Relaxed structures: P-3m1 MgI2(0001) on Pnna GeAsSe(001)

10 cells of MgI2(0001) on 3 of GeAsSe(001), with [5-4-10] along [110]; the film is strained by +4.0% and +0.1% in the plane and −1.0% along its normal. The learned potential PET-MAD placed the film on the substrate, for up to three pairs of terminations. DFT then relaxed up to 6 Å on each side of the interface, with the rest of the substrate held and the rest of the film rigid, and the same atoms of each slab alone.

The interface (48 As, 48 Ge, 60 I, 30 Mg and 48 Se atoms), relaxed in r2SCAN+rVV10:
234
Lattice="5.0911 10.1889 0 -10.1823 10.1889 0 0 0 56" pbc="T T F"
Se -0.352 1.583 7.29
Se -7.282 8.609 7.288
Se -2.191 8.609 7.288
Se 2.9 8.609 7.288
Se -5.443 11.772 7.29
Se -0.352 11.772 7.29
As -2.943 4.232 7.566
As -4.689 5.965 7.565
As 0.402 5.965 7.565
As -8.034 14.42 7.566
As -2.943 14.42 7.566
As -4.689 16.154 7.565
Ge -6.359 10.189 8.772
Ge -1.268 10.189 8.772
Ge 3.823 10.189 8.772
Ge 1.03 2.556 8.964
Ge -3.57 7.64 8.966
Ge 1.521 7.64 8.966
Ge -4.061 12.745 8.964
Ge 1.03 12.745 8.964
Ge -3.57 17.829 8.966
Ge -1.27 5.096 9.169
Ge -6.361 15.285 9.169
Ge -1.27 15.285 9.169
As -4.686 9.315 10.37
As 0.406 9.315 10.37
As -8.037 11.068 10.365
As -2.946 11.068 10.365
As 2.145 11.068 10.365
As -4.686 19.503 10.37
Se -0.373 3.491 10.644
Se -2.166 6.698 10.644
Se 2.925 6.698 10.644
Se -5.464 13.68 10.644
Se -0.373 13.68 10.644
Se -2.166 16.887 10.644
Se -2.91 3.502 13.267
Se -4.726 6.687 13.267
Se 0.365 6.687 13.267
Se -8.002 13.691 13.267
Se -2.91 13.691 13.267
Se -4.726 16.876 13.267
As -0.4 0.873 13.502
As -7.237 9.316 13.502
As -2.146 9.316 13.502
As 2.945 9.316 13.502
As -5.491 11.062 13.502
As -0.4 11.062 13.502
Ge -3.818 5.094 14.753
Ge 1.273 5.094 14.753
Ge -3.818 15.283 14.753
Ge -1.496 2.547 14.928
Ge -6.141 7.642 14.928
Ge -1.05 7.642 14.928
Ge -6.587 12.736 14.928
Ge -1.496 12.736 14.928
Ge -6.141 17.831 14.928
Ge -8.909 10.189 15.104
Ge -3.818 10.189 15.104
Ge 1.273 10.189 15.104
As -0.4 4.222 16.355
As -2.146 5.967 16.355
As 2.945 5.967 16.355
As -5.491 14.411 16.355
As -0.4 14.411 16.355
As -2.146 16.156 16.355
Se -4.726 8.597 16.59
Se 0.365 8.597 16.59
Se -8.002 11.781 16.59
Se -2.91 11.781 16.59
Se 2.181 11.781 16.59
Se -4.726 18.786 16.59
Se -0.365 1.592 19.189
Se -7.272 8.597 19.189
Se -2.181 8.597 19.189
Se 2.91 8.597 19.189
Se -5.456 11.781 19.189
Se -0.365 11.781 19.189
As -2.945 4.222 19.424
As -4.691 5.967 19.424
As 0.4 5.967 19.424
As -8.037 14.411 19.424
As -2.945 14.411 19.424
As -4.691 16.156 19.424
Ge -6.364 10.189 20.675
Ge -1.273 10.189 20.675
Ge 3.818 10.189 20.675
Ge 1.05 2.547 20.85
Ge -3.595 7.642 20.85
Ge 1.496 7.642 20.85
Ge -4.041 12.736 20.85
Ge 1.05 12.736 20.85
Ge -3.595 17.831 20.85
Ge -1.273 5.094 21.026
Ge -6.364 15.283 21.026
Ge -1.273 15.283 21.026
As -4.691 9.316 22.276
As 0.4 9.316 22.276
As -8.037 11.062 22.276
As -2.945 11.062 22.276
As 2.146 11.062 22.276
As -4.691 19.505 22.276
Se -0.365 3.502 22.512
Se -2.181 6.687 22.512
Se 2.91 6.687 22.512
Se -5.456 13.691 22.512
Se -0.365 13.691 22.512
Se -2.181 16.876 22.512
Se -4.718 6.705 25.149
Se 0.332 6.696 25.145
Se -8.024 13.685 25.123
Se -2.887 13.694 25.144
Se -4.716 16.892 25.12
Se -2.925 3.493 25.151
As -0.409 0.88 25.383
As -7.235 9.322 25.38
As -2.148 9.326 25.425
As 2.935 9.328 25.375
As -5.492 11.065 25.372
As -0.404 11.064 25.427
Ge -3.823 5.099 26.626
Ge 1.257 5.094 26.605
Ge -3.815 15.295 26.604
Ge -1.506 2.549 26.811
Ge -1.055 7.638 26.836
Ge -6.139 7.65 26.806
Ge -6.593 12.747 26.776
Ge -1.501 12.752 26.835
Ge -6.146 17.831 26.774
Ge -8.914 10.194 26.978
Ge -3.834 10.215 27.001
Ge 1.279 10.175 27.006
As -0.402 4.221 28.227
As -2.156 5.953 28.239
As 2.936 5.972 28.19
As -5.496 14.421 28.192
As -0.402 14.437 28.239
As -2.156 16.17 28.223
Se -4.761 8.633 28.48
Se 0.374 8.579 28.492
Se -7.976 11.778 28.453
Se -2.934 11.813 28.487
Se 2.207 11.757 28.485
Se -4.762 18.797 28.451
I 0.721 2.075 31.9
I -0.254 6.158 31.873
I -4.344 7.138 31.904
I 2.789 9.202 31.854
I -1.288 10.222 31.87
I -5.368 11.243 31.854
I 1.769 13.314 31.897
I -2.319 14.294 31.874
I -6.375 15.319 31.921
I -3.297 18.373 31.905
Mg -0.951 3.778 33.542
Mg 2.108 6.844 33.524
Mg -1.955 7.853 33.518
Mg -6.033 8.87 33.524
Mg 1.088 10.9 33.502
Mg -2.994 11.914 33.499
Mg -7.059 12.927 33.529
Mg 0.067 14.977 33.547
Mg -3.994 15.992 33.546
Mg -5.028 20.072 33.519
I 1.427 4.454 35.163
I -2.631 5.482 35.176
I 0.412 8.533 35.16
I -3.666 9.546 35.153
I -7.736 10.565 35.165
I 3.45 11.575 35.161
I -0.613 12.597 35.151
I -4.679 13.607 35.164
I -1.629 16.67 35.179
I -5.699 17.704 35.166
I 0.716 2.107 38.681
I -0.303 6.182 38.681
I -4.375 7.201 38.681
I 2.752 9.239 38.681
I -1.321 10.258 38.681
I -5.394 11.277 38.681
I 1.734 13.315 38.681
I -2.339 14.334 38.681
I -6.412 15.352 38.681
I -3.357 18.409 38.681
Mg -0.979 3.803 40.321
Mg 2.076 6.859 40.321
Mg -1.997 7.878 40.321
Mg -6.07 8.897 40.321
Mg 1.058 10.935 40.321
Mg -3.015 11.954 40.321
Mg -7.088 12.973 40.321
Mg 0.039 15.01 40.321
Mg -4.034 16.029 40.321
Mg -5.052 20.105 40.321
I 1.4 4.478 41.96
I -2.673 5.497 41.96
I 0.381 8.554 41.96
I -3.692 9.573 41.96
I -7.765 10.592 41.96
I 3.436 11.611 41.96
I -0.637 12.629 41.96
I -4.71 13.648 41.96
I -1.655 16.705 41.96
I -5.728 17.724 41.96
I 0.694 2.117 45.476
I -0.324 6.193 45.476
I -4.397 7.211 45.476
I 2.731 9.249 45.476
I -1.342 10.268 45.476
I -5.415 11.287 45.476
I 1.712 13.325 45.476
I -2.36 14.344 45.476
I -6.433 15.363 45.476
I -3.379 18.419 45.476
Mg -1.002 3.812 47.11
Mg 2.052 6.868 47.11
Mg -2.021 7.887 47.11
Mg -6.093 8.906 47.11
Mg 1.034 10.944 47.11
Mg -3.039 11.963 47.11
Mg -7.112 12.982 47.11
Mg 0.016 15.019 47.11
Mg -4.057 16.038 47.11
Mg -5.075 20.114 47.11
I 1.378 4.491 48.736
I -2.695 5.51 48.736
I 0.36 8.566 48.736
I -3.713 9.585 48.736
I -7.786 10.604 48.736
I 3.414 11.623 48.736
I -0.659 12.642 48.736
I -4.732 13.661 48.736
I -1.677 16.717 48.736
I -5.75 17.736 48.736

The strained slab of P-3m1 MgI2(0001) alone (60 I and 30 Mg atoms), relaxed in r2SCAN+rVV10:
90
Lattice="5.0911 10.1889 0 -10.1823 10.1889 0 0 0 30.24" pbc="T T F"
I 0.738 2.087 6.709
I -0.28 6.162 6.706
I -4.354 7.178 6.708
I 2.774 9.22 6.707
I -1.296 10.233 6.708
I -5.371 11.256 6.708
I 1.756 13.295 6.707
I -2.316 14.312 6.706
I -6.388 15.331 6.709
I -3.334 18.388 6.709
Mg -0.957 3.786 8.339
Mg 2.098 6.843 8.337
Mg -1.977 7.859 8.34
Mg -6.048 8.88 8.339
Mg 1.079 10.919 8.338
Mg -2.992 11.935 8.337
Mg -7.066 12.955 8.339
Mg 0.06 14.993 8.339
Mg -4.01 16.011 8.338
Mg -5.03 20.089 8.338
I 1.418 4.46 9.972
I -2.656 5.476 9.975
I 0.399 8.535 9.97
I -3.673 9.555 9.972
I -7.746 10.573 9.972
I 3.454 11.592 9.973
I -0.619 12.609 9.974
I -4.689 13.628 9.973
I -1.637 16.686 9.973
I -5.709 17.704 9.971
I 0.716 2.109 13.48
I -0.302 6.184 13.48
I -4.375 7.203 13.48
I 2.753 9.241 13.48
I -1.32 10.26 13.48
I -5.393 11.279 13.48
I 1.734 13.316 13.48
I -2.338 14.335 13.48
I -6.411 15.354 13.48
I -3.357 18.411 13.48
Mg -0.978 3.804 15.12
Mg 2.076 6.861 15.12
Mg -1.997 7.88 15.12
Mg -6.069 8.899 15.12
Mg 1.058 10.937 15.12
Mg -3.015 11.955 15.12
Mg -7.088 12.974 15.12
Mg 0.04 15.012 15.12
Mg -4.033 16.031 15.12
Mg -5.051 20.106 15.12
I 1.4 4.48 16.759
I -2.673 5.499 16.759
I 0.382 8.556 16.759
I -3.691 9.574 16.759
I -7.764 10.593 16.759
I 3.436 11.612 16.759
I -0.636 12.631 16.759
I -4.709 13.65 16.759
I -1.655 16.707 16.759
I -5.728 17.726 16.759
I 0.695 2.119 20.274
I -0.324 6.194 20.274
I -4.396 7.213 20.274
I 2.731 9.251 20.274
I -1.342 10.27 20.274
I -5.415 11.289 20.274
I 1.713 13.326 20.274
I -2.36 14.345 20.274
I -6.433 15.364 20.274
I -3.378 18.421 20.274
Mg -1.002 3.813 21.909
Mg 2.053 6.87 21.909
Mg -2.02 7.889 21.909
Mg -6.093 8.908 21.909
Mg 1.035 10.946 21.909
Mg -3.038 11.964 21.909
Mg -7.111 12.983 21.909
Mg 0.016 15.021 21.909
Mg -4.056 16.04 21.909
Mg -5.075 20.116 21.909
I 1.378 4.492 23.534
I -2.695 5.511 23.534
I 0.36 8.568 23.534
I -3.713 9.587 23.534
I -7.786 10.605 23.534
I 3.415 11.624 23.534
I -0.658 12.643 23.534
I -4.731 13.662 23.534
I -1.676 16.719 23.534
I -5.749 17.738 23.534
